Relaxed structures: amorphous Zr43Si29Y28 oxide

A learned potential made each cell by melting and quenching, and DFT then relaxed it at 0 K.

A cell of the glass, with its volume free (O65Si10Y10Zr15), relaxed in r2SCAN+rVV10:
100
Lattice="10.9506 0 0 0 10.9506 0 0 0 10.9506" pbc="T T T"
Zr 7.553 8.113 0.343
O 0.502 10.849 0.348
O 9.415 1.703 0.367
Zr 9.404 3.68 0.443
O 4.345 0.423 0.838
Y 7.907 0.347 0.907
O 5.056 3.271 1.044
O 10.148 5.547 1.114
O 5.071 6.456 1.066
O 9.543 8.116 1.33
O 6.239 9.462 1.34
Y 0.819 8.835 1.384
Zr 6.205 4.655 1.667
O 1.559 6.753 1.676
Zr 3.394 2.41 1.756
O 2.445 4.105 1.763
O 7.713 6.485 1.791
Zr 0.031 1.207 1.942
Si 5.299 10.664 1.95
Si 9.336 6.65 2.016
O 10.659 3.105 2.078
O 6.431 0.822 2.421
O 7.972 3.745 2.431
O 2.714 9.099 2.389
O 9.368 10.717 2.432
O 1.97 1.046 2.58
Y 3.604 7.137 2.767
Y 0.749 4.873 2.95
O 5.103 5.246 3.383
O 4.556 10.494 3.373
O 9.978 6.51 3.503
O 0.482 9.767 3.524
O 4.22 2.517 3.691
Si 10.038 10.522 3.92
Si 8.277 3.616 4.037
Zr 2.529 10.386 3.973
O 10.426 1.128 4.157
O 2.376 6.053 4.236
O 9.84 3.985 4.417
Y 5.877 1.092 4.55
O 1.548 3.56 4.543
O 4.932 7.739 4.527
O 7.63 2.334 4.708
Zr 3.472 4.153 4.744
O 7.685 5.014 4.714
Zr 6.047 6.242 5.097
O 9.197 9.799 5.055
O 7.941 7.498 5.285
O 2.676 8.826 5.279
Zr 9.477 5.895 5.466
O 1.685 0.768 5.693
Y 0.207 2.497 5.745
O 6.652 9.968 5.699
O 4.148 0.233 5.768
Si 7.984 9.045 5.826
O 5.034 4.742 5.907
Zr 1.944 7.035 6.061
O 10.897 7.163 6.306
O 3.38 2.704 6.438
Y 4.646 9.062 6.439
Si 3.022 1.129 6.546
O 2.674 5.382 6.709
O 10.395 4.349 6.8
O 5.872 7.181 7.046
O 8.312 9.007 7.446
O 8.735 5.993 7.506
O 2.755 8.087 7.834
O 7.874 1.379 7.936
Y 4.202 4.248 7.92
O 6.635 4.371 7.984
O 2.948 0.623 8.089
Si 9.829 4.887 8.213
O 0.024 9.98 8.34
O 5.382 10.264 8.372
Zr 6.871 6.309 8.516
Y 10.084 7.976 8.504
O 0.824 2.114 8.558
Zr 7.351 10.57 8.565
O 5.007 2.408 8.895
O 10.84 5.874 8.984
Zr 7.067 2.822 9.146
O 9.122 3.801 9.165
Zr 1.113 0.191 9.356
O 2.497 4.278 9.369
Si 2.453 8.388 9.391
O 5.116 5.552 9.531
Zr 4.427 0.652 9.676
Si 1.59 2.993 9.715
O 8.341 7.034 9.803
O 5.922 7.852 9.946
O 2.811 9.88 9.89
O 0.969 8.018 10.004
O 6.567 0.877 10.148
O 3.271 7.27 10.307
O 8.261 9.729 10.261
O 2.509 1.876 10.543
Si 4.802 6.8 10.473
O 0.434 3.668 10.632
Y 1.325 5.736 10.701
O 7.369 3.977 10.909

A cell of the glass, with its volume free (O65Si10Y10Zr15), relaxed in r2SCAN+rVV10:
100
Lattice="10.8432 0 0 0 10.8432 0 0 0 10.8432" pbc="T T T"
Si 5.796 6.618 0.237
O 0.133 7.502 0.459
O 9.404 1.812 0.565
Zr 9.998 3.891 0.584
Y 7.524 9.319 0.66
O 9.722 10.091 0.656
Si 2.12 0.307 0.85
O 5.358 5.236 0.922
O 5.271 7.958 1.048
O 3.008 1.544 1.399
O 9.286 5.675 1.369
O 5.396 2.6 1.476
O 0.977 4.139 1.473
Y 3.434 3.887 1.604
O 2.734 6.23 1.571
Y 7.034 4.079 1.795
O 1.425 10.053 1.794
O 4.917 10.363 1.821
Zr 10.782 8.76 2.04
O 7.52 0.165 2.115
O 8.633 8.106 2.229
Si 4.825 8.854 2.33
O 9.289 3.425 2.465
Si 8.6 6.478 2.624
Zr 9.03 1.356 2.739
O 3.325 8.553 2.777
O 0.169 1.418 2.927
O 7.136 5.908 2.867
Si 2.572 7.136 2.911
Y 5.686 1.091 3.084
O 1.024 7.446 3.172
Y 0.475 3.479 3.635
O 5.787 8.473 3.579
O 9.768 10.104 3.618
O 7.227 2.639 3.733
O 2.893 3.662 3.992
O 3.521 6.346 3.98
O 9.329 6.621 4.083
Y 7.891 9.027 4.329
Zr 0.29 0.317 4.784
O 4.49 1.684 4.77
O 6.737 10.825 4.776
O 9.322 1.911 4.89
O 1.505 1.938 5.013
O 1.824 9.936 4.958
Si 7.984 2.863 5.218
Si 3.068 2.33 5.268
Zr 4.786 7.626 5.344
O 8.461 4.383 5.539
O 0.735 4.526 5.579
Zr 2.733 5.235 5.609
O 4.359 9.689 5.586
O 6.804 7.168 5.721
Zr 8.715 6.384 6.02
O 2.495 7.326 6.01
O 9.063 8.534 6.149
Si 2.896 10.12 6.144
O 4.679 5.661 6.2
Zr 5.706 0.642 6.286
O 6.952 2.405 6.433
O 3.361 3.404 6.472
O 3.094 0.865 6.579
O 0.03 0.113 6.763
O 10.389 6.269 7.306
O 7.508 10.769 7.326
O 4.937 7.924 7.391
Zr 0.118 4.245 7.54
Zr 1.345 7.455 7.646
O 2.409 9.475 7.602
O 2.053 5.395 7.725
Zr 9.411 9.88 7.668
Zr 5.847 6.163 7.789
O 7.837 5.975 8.021
O 9.261 3.326 8.053
O 5.224 10.587 8.063
O 1.365 2.897 8.295
Y 1.609 0.77 8.514
O 5.531 4.179 8.493
Zr 3.367 3.734 8.583
O 10.536 8.453 8.572
Zr 7.425 3.214 8.736
Si 6.75 10.575 8.839
O 10.082 0.506 9.092
O 3.619 1.929 9.207
Y 4.098 8.844 9.208
O 8.017 9.492 9.3
O 6.852 1.353 9.411
O 2.284 7.427 9.443
O 5.071 6.777 9.628
Y 9.269 6.85 9.637
O 10.76 5.132 9.813
O 5.867 9.992 10.218
O 2.897 4.525 10.37
O 7.985 3.94 10.525
O 2.979 10.443 10.457
Si 10.161 0.575 10.68
O 0.909 0.989 10.798
Y 4.815 1.045 10.76
Zr 1.569 6.085 10.763
O 7.356 7.042 10.813

A cell of the glass, with its volume free (O65Si10Y10Zr15), relaxed in r2SCAN+rVV10:
100
Lattice="10.9686 0 0 0 10.9686 0 0 0 10.9686" pbc="T T T"
O 9.546 1.951 0.006
Zr 3.625 4.723 0.019
O 0.76 3.437 0.107
Zr 7.246 4.613 0.062
O 9.457 4.615 0.13
O 1.932 8.924 0.215
O 2.975 6.659 0.304
O 5.412 5.043 0.627
Si 10.219 3.267 0.693
Y 9.927 6.88 0.921
O 6.806 1.2 0.977
O 4.572 9.144 1.02
O 2.599 1.164 1.283
O 10.572 10.92 1.284
O 7.573 3.663 1.836
O 2.824 4.108 1.819
O 0.89 6.806 1.94
Zr 3.06 8.232 1.878
Y 4.636 0.331 2.021
O 9.704 8.612 2.146
Si 6.848 2.242 2.255
Zr 1.558 2.515 2.298
O 10.446 3.202 2.297
O 5.309 2.333 2.719
O 9.098 5.998 2.852
O 1.956 9.527 2.967
O 6.906 7.964 3.142
Zr 0 10.115 3.058
O 6.491 10.663 3.266
O 7.882 1.88 3.488
Si 1.152 6.643 3.501
O 0.63 1.044 3.563
O 2.79 7.007 3.628
O 4.484 9.029 3.584
Zr 8.791 7.77 3.724
Si 6.07 9.167 3.776
Y 8.992 3.973 3.859
Y 3.546 4.579 3.865
O 2.611 2.573 4.025
O 1.216 5.14 4.115
O 5.478 5.335 4.264
O 0.17 7.711 4.314
O 9.361 9.949 4.422
Zr 7.773 0.372 4.896
Y 2.834 8.968 5.091
O 3.532 0.098 5.266
Zr 1.773 1.207 5.334
O 6.702 9.385 5.297
O 10.033 5.034 5.509
O 1.002 10.197 5.591
O 7.562 4.612 5.705
Si 6.048 5.276 5.729
O 8.828 2.092 5.837
O 8.793 7.541 5.785
O 0.466 2.758 5.991
O 6.322 1.011 6.134
O 3.115 4.965 6.132
Zr 1.021 5.314 6.244
O 1.815 7.307 6.368
Y 10.672 8.628 6.37
O 6.122 6.718 6.502
Si 10.098 2.43 6.821
O 5.378 4.171 6.763
Zr 8.8 5.875 6.916
O 4.53 8.998 6.88
O 2.933 1.865 6.974
Zr 4.481 0.348 7.077
O 8.642 10.064 7.132
Zr 6.708 8.81 7.245
Y 7.096 2.884 7.376
Y 3.863 6.833 7.452
O 10.628 6.313 7.627
O 10.349 1.031 7.659
Zr 3.6 3.611 7.796
O 9.534 3.631 7.811
O 1.545 4.284 7.97
Si 9.092 0.168 8.268
O 5.168 1.965 8.317
O 8.226 7.747 8.299
O 7.92 1.213 8.583
O 6.052 10.295 8.594
O 7.543 5.362 8.719
O 3.237 10.78 8.671
O 3.948 5.277 8.984
O 5.819 7.593 9.031
O 2.726 7.868 8.983
Y 0 4.743 9.28
Si 7.275 6.891 9.299
O 9.486 10.516 9.738
Y 4.39 9.247 9.806
Zr 6.324 1.166 9.927
O 3.228 2.997 9.863
O 6.787 3.129 9.868
O 0.76 0.77 10.023
Zr 2.675 1.112 10.143
O 0.498 6.749 10.196
Si 1.905 7.543 10.329
O 4.597 0.436 10.748
Si 10.347 0.504 10.784
O 7.764 6.735 10.836

A cell of the glass, with its volume free (O65Si10Y10Zr15), relaxed in r2SCAN+rVV10:
100
Lattice="10.9895 0 0 0 10.9895 0 0 0 10.9895" pbc="T T T"
O 0.295 1.093 0.04
O 9.552 3.434 0.328
Si 2.302 4.148 0.518
Si 10.249 10.931 0.475
O 7.197 2.436 0.769
O 0.817 4.827 0.776
O 2.463 8.097 0.801
Si 10.226 8.193 0.781
O 2.049 2.566 0.888
O 8.673 8.554 1.045
O 2.539 0.141 1.093
O 6.277 6.418 1.284
Y 4.132 6.58 1.354
O 3.508 4.521 1.584
Y 7.653 4.524 1.586
O 6.568 10.242 1.651
Zr 4.219 10.312 1.661
O 4.769 1.222 1.928
Y 0.022 3.164 2.053
O 0.161 8.042 2.119
O 10.152 10.754 2.098
Zr 6.753 1.253 2.303
Zr 7.226 8.009 2.292
Si 1.763 8.089 2.277
O 8.595 6.411 2.581
O 4.971 8.391 2.653
O 2.447 9.379 3.032
O 6.333 3.368 3.08
O 2.484 6.903 3.119
Y 4.071 2.971 3.246
O 9.293 4.111 3.256
Si 9.974 0.493 3.548
O 8.584 1.324 3.496
O 0.291 1.488 3.576
O 1.257 4.034 3.647
Si 9.251 5.682 3.898
O 7.867 8.461 4.074
O 2.791 1.462 4.228
O 5.978 1.097 4.267
Zr 4.047 8.251 4.52
O 10.587 6.223 4.554
Y 1.7 10.645 4.619
Y 7.734 3.081 4.84
O 7.968 5.501 4.919
O 10.217 10.57 4.857
O 4.416 6.405 4.999
Zr 1.456 2.694 5.11
Y 1.675 5.791 5.081
O 3.916 10.203 5.127
O 3.368 3.954 5.164
Si 7.505 8.57 5.641
O 5.849 8.668 5.624
O 2.146 8.108 5.688
Zr 5.759 10.909 5.793
O 7.715 10.12 6.093
O 10.712 1.938 6.161
O 6.349 3.92 6.292
O 7.387 1.509 6.51
O 0.774 4.138 6.534
Zr 4.629 5.111 6.529
O 9.142 3.892 6.582
O 8.325 7.612 6.641
Zr 9.274 0.447 6.74
O 1.54 10.364 6.83
O 2.237 2.08 7.03
Zr 7.967 5.521 6.988
Si 2.022 8.813 7.163
Si 10.43 3.194 7.32
O 2.819 5.607 7.279
O 4.854 0.756 7.417
O 6.12 6.088 7.697
Zr 6.115 2.499 7.868
O 3.486 9.16 7.883
Zr 2.904 0.515 8.023
O 4.373 3.545 7.991
O 9.69 10.181 8.063
Zr 2.294 3.87 8.217
O 9.559 1.982 8.272
O 9.351 5.958 8.418
O 1.195 8.106 8.354
Y 9.738 8.153 8.613
O 0.105 3.83 8.789
O 7.384 3.69 8.922
O 6.826 1.096 9.285
O 2.569 1.919 9.545
O 7.583 8.378 9.465
Y 6.548 6.545 9.798
O 2.175 10.592 9.756
Zr 3.086 8.649 9.851
Zr 8.383 2.248 9.993
O 2.701 4.648 10.046
Zr 10.127 5.115 10.207
O 4.412 7.165 10.218
Y 6.918 10.181 10.353
O 10.499 7.079 10.645
O 4.638 9.806 10.737
O 8.25 5.546 10.758
O 8.798 0.341 10.904
Si 1.97 1.063 10.854
O 10.736 9.495 10.895

A cell of the glass, with its volume free (O67Si11Y10Zr15), relaxed in r2SCAN+rVV10:
103
Lattice="11.0289 0 0 0 11.0289 0 0 0 11.0289" pbc="T T T"
O 2.487 0.284 0.145
Y 4.756 0.702 0.124
O 8.04 6.645 0.166
O 7.552 3.705 0.322
O 1.941 8.727 0.341
O 10.964 1.056 0.424
Y 0.924 3.944 0.386
O 10.167 9.367 0.6
Si 9.82 10.97 0.647
Zr 5.698 4.252 0.704
Y 4.376 8.502 0.728
Y 7.794 8.696 0.958
O 3.555 6.442 1.131
Zr 0.312 7.753 1.12
O 6.129 10.253 1.125
Si 1.407 0.87 1.197
O 1.929 2.292 1.748
Zr 8.784 4.9 1.672
O 9.013 0.322 2.019
O 9.861 6.629 2.01
O 4.118 4.11 2.191
O 6.6 5.433 2.216
O 6.042 8.104 2.214
O 4.774 1.059 2.313
O 10.712 3.816 2.328
O 1.772 5.271 2.443
O 0.955 10.953 2.441
Si 3.385 5.515 2.502
O 3.685 9.498 2.631
O 0.934 8.096 2.936
O 8.797 8.978 2.951
Zr 5.533 10.325 3.102
Si 0.68 4.478 3.409
Si 8.817 10.52 3.433
Y 3.501 2.329 3.49
O 8.467 4.18 3.558
Zr 2.013 9.638 3.75
O 3.986 6.18 3.84
Zr 6.18 6.765 3.762
O 7.365 10.846 4.097
O 1.55 3.45 4.321
Y 10.053 7.586 4.255
O 2.326 0.67 4.445
Y 0.265 1.486 4.447
O 10.99 5.547 4.366
O 8.014 6.721 4.492
O 9.933 10.828 4.533
O 5.878 8.827 4.696
O 7.311 2.46 5.041
Si 8.506 3.594 5.047
O 5.013 0.93 5.053
O 4.723 3.469 5.155
O 10.042 3.066 5.38
O 3.067 9.336 5.411
O 0.616 8.738 5.456
Si 5.79 2.294 5.551
O 5.953 5.984 5.747
O 8.745 8.691 5.976
Zr 7.05 9.711 6.042
Zr 4.079 5.377 6.16
O 8.303 4.549 6.369
Zr 0.015 4.958 6.385
O 1.903 5.868 6.396
Y 3.085 0.34 6.47
O 0.53 0.667 6.502
Zr 7.848 6.597 6.565
O 10.002 6.555 6.657
Zr 2.072 7.993 6.738
Y 10.46 9.835 7.042
O 4.01 7.252 7.091
O 6 2.127 7.177
O 6.599 8.149 7.32
O 2.289 2.356 7.364
O 5.552 10.498 7.404
O 4.231 4.428 7.816
O 8.41 10.675 7.76
O 3.059 9.582 7.872
O 10.754 3.909 8.082
Si 5.62 0.911 8.157
Zr 0.459 1.901 8.218
O 0.844 8.488 8.268
Zr 4.871 8.554 8.401
O 4.135 1.135 8.719
O 7.694 5.997 8.673
O 9.227 1.891 8.867
Zr 3.374 3.125 9.028
O 0.534 11.011 8.991
Si 8.313 0.579 9.075
Y 8.817 4.054 9.249
O 6.704 0.904 9.369
O 3.478 7.373 9.737
Zr 2.013 9.773 9.655
O 1.519 2.59 9.802
Si 6.944 6.579 10.001
O 6.293 8.097 10.019
O 4.251 9.826 10.037
O 2.931 4.698 10.339
O 5.68 5.627 10.337
O 8.683 10.913 10.499
O 4.776 2.802 10.614
Si 2.759 6.257 10.631
O 9.95 4.496 10.945
O 1.153 6.278 10.94

A cell of the glass, with its volume free (O67Si10Y10Zr16), relaxed in r2SCAN+rVV10:
103
Lattice="11.0674 0 0 0 11.0674 0 0 0 11.0674" pbc="T T T"
O 6.593 1.498 0.076
O 0.64 8.395 0.104
Zr 6.97 3.797 0.339
O 0.197 5.271 0.343
O 2.432 3.771 0.372
Zr 9.581 9.257 0.352
Zr 6.653 7.013 0.603
O 8.827 7.237 0.591
O 8.025 10.502 0.625
O 5.476 8.921 0.845
Si 0.993 4.063 1.128
Zr 1.248 6.848 1.209
Si 7.445 0.754 1.279
O 0.026 2.82 1.409
Zr 3.966 2.788 1.383
O 8.573 1.923 1.479
O 5.133 6.309 1.615
O 7.573 5.235 1.682
O 5.864 3.097 1.969
O 1.478 4.943 2.415
O 9.65 9.083 2.359
O 2.767 1.667 2.517
O 2.605 7.723 2.464
O 2.146 10.195 2.582
Zr 9.027 6.9 2.717
O 6.883 0.459 2.777
O 7.086 7.678 2.777
Y 4.812 8.196 2.836
O 0.078 6.961 2.927
O 3.871 4.199 3.011
O 9.87 4.887 3.011
Zr 9.36 2.899 3.118
O 4.461 10.845 3.303
Si 2.925 0.349 3.376
Y 6.098 4.852 3.362
Si 2.039 8.818 3.531
O 10.255 1.208 3.87
Si 5.922 0.02 4.014
O 7.738 3.351 4.121
Zr 0.418 5.203 4.219
Si 3.142 4.165 4.444
O 0.717 9.042 4.394
Y 9.89 10.155 4.372
O 1.704 3.407 4.466
O 5.188 6.71 4.534
O 6.324 9.582 4.491
O 7.858 5.923 4.551
O 9.058 8.127 4.723
O 3.206 8.716 4.698
O 2.318 0.512 4.873
O 2.601 5.644 5.025
O 10.333 3.535 5.076
Zr 6.946 7.712 5.087
O 5.808 1.056 5.214
Zr 0.608 1.813 5.332
O 4.263 3.568 5.424
O 10.292 6.095 5.778
Zr 8.57 4.448 5.929
O 0.051 0.047 6.175
Si 9.673 7.554 6.189
Zr 3.927 6.792 6.273
Y 1.733 9.682 6.306
Zr 5.747 2.681 6.448
O 6.487 4.604 6.428
O 7.98 2.449 6.614
O 8.445 10.701 6.732
O 5.691 7.853 6.806
O 10.685 8.634 6.769
O 8.172 7.597 6.932
O 1.012 2.403 7.127
O 2.576 7.824 7.278
Si 8.177 1.095 7.472
O 8.622 5.133 7.818
O 4.364 5.746 8.012
O 4.722 2.502 8.113
Y 6.627 6.089 8.115
O 6.719 0.811 8.153
Y 7.002 9.497 8.176
Y 10.321 10.318 8.285
O 9.334 1.207 8.59
O 1.396 9.831 8.645
Si 1.14 2.851 8.657
O 2.342 3.932 8.663
O 0.096 6.868 8.887
O 10.9 3.591 9.227
Zr 1.708 7.805 9.184
O 8.758 9.188 9.377
O 5.304 10.336 9.501
O 1.245 1.56 9.637
Zr 5.19 1.345 9.677
Zr 3.619 4.833 9.718
Y 9.788 5.377 9.675
O 5.881 7.896 9.689
O 6.671 5.504 10.231
O 3.282 8.996 10.372
Si 4.888 9.036 10.399
O 8.631 3.588 10.452
O 2.596 6.399 10.509
Y 10.08 1.955 10.584
O 4.948 3.474 10.595
Y 1.873 10.796 10.692
O 10.7 10.834 10.73
O 3.731 1.066 11.042
